Relaxed structures: P63/mmc Sr(10-10) on P-3m1 CaMg2Bi2(0001)

2 cells of Sr(10-10) on 3 of CaMg2Bi2(0001), with [1-213] along [1-100]; the film is strained by +0.0% and −4.1% in the plane and +1.6% along its normal. The learned potential PET-MAD placed the film on the substrate, for up to three pairs of terminations. DFT then relaxed up to 6 Å on each side of the interface, with the rest of the substrate held and the rest of the film rigid, and the same atoms of each slab alone.

The interface (Bi18Ca9Mg18Sr16), relaxed in r2SCAN+rVV10:
61
Lattice="0 8.1997 0 -7.1012 -4.0998 0 0 0 50.4" pbc="T T F"
Mg -4.735 -2.73 7.604
Mg -2.368 1.37 7.604
Mg -0.001 5.47 7.604
Bi -7.1 -1.364 8.223
Bi -2.366 -1.364 8.223
Bi -4.733 2.736 8.223
Ca -4.729 0.002 10.192
Ca -7.096 4.101 10.192
Ca -2.362 4.101 10.192
Bi -4.734 -2.733 12.051
Bi -2.367 1.367 12.051
Bi 0 5.466 12.051
Mg -2.367 -1.367 13.045
Mg -4.734 2.733 13.045
Mg 0 2.733 13.045
Mg -4.734 -2.733 15.014
Mg -2.367 1.367 15.014
Mg 0 5.466 15.014
Bi -2.367 -1.367 16.007
Bi -4.734 2.733 16.007
Bi 0 2.733 16.007
Ca -4.734 0 17.854
Ca 0 0 17.854
Ca -2.367 4.1 17.854
Bi -4.734 -2.733 19.702
Bi -2.367 1.367 19.702
Bi 0 5.466 19.702
Mg -2.367 -1.367 20.695
Mg -4.734 2.733 20.695
Mg 0 2.733 20.695
Mg -4.734 -2.733 22.664
Mg -2.367 1.367 22.664
Mg 0 5.466 22.664
Bi -2.38 -1.373 23.623
Bi -0.003 2.746 23.623
Bi -4.729 2.73 23.738
Ca -0.167 0.094 25.457
Ca -4.766 -0.254 25.568
Ca -2.168 4.249 25.568
Mg -4.761 2.742 26.902
Bi -2.348 1.349 27.268
Bi -4.934 -2.759 27.65
Bi -0.083 5.641 27.654
Mg -2.651 -1.355 28.611
Mg -0.157 2.957 28.609
Sr -0.146 0.071 30.107
Sr -3.772 2.135 30.232
Sr -4.546 -1.695 31.569
Sr -0.832 4.75 31.565
Sr -2.053 1.159 33.87
Sr -5.574 3.191 33.999
Sr -5.776 -0.791 35.425
Sr -2.226 5.359 35.425
Sr -0.452 0.236 37.811
Sr -4.003 2.286 37.811
Sr -3.997 -1.813 39.215
Sr -0.446 4.337 39.215
Sr -2.225 1.258 41.569
Sr -5.776 3.308 41.569
Sr -5.772 -0.795 42.892
Sr -2.222 5.354 42.892

The strained slab of P63/mmc Sr(10-10) alone (Sr16), relaxed in r2SCAN+rVV10:
16
Lattice="0 8.1997 0 -7.1012 -4.0998 0 0 0 25.6" pbc="T T F"
Sr -0.516 0.266 6.533
Sr -4.067 2.316 6.533
Sr -4.069 -1.78 7.845
Sr -0.518 4.37 7.845
Sr -2.298 1.296 10.189
Sr -5.849 3.346 10.189
Sr -5.847 -0.753 11.601
Sr -2.297 5.396 11.601
Sr -0.523 0.274 13.987
Sr -4.074 2.324 13.987
Sr -4.068 -1.776 15.391
Sr -0.517 4.374 15.391
Sr -2.297 1.295 17.745
Sr -5.847 3.345 17.745
Sr -5.844 -0.758 19.067
Sr -2.293 5.392 19.067
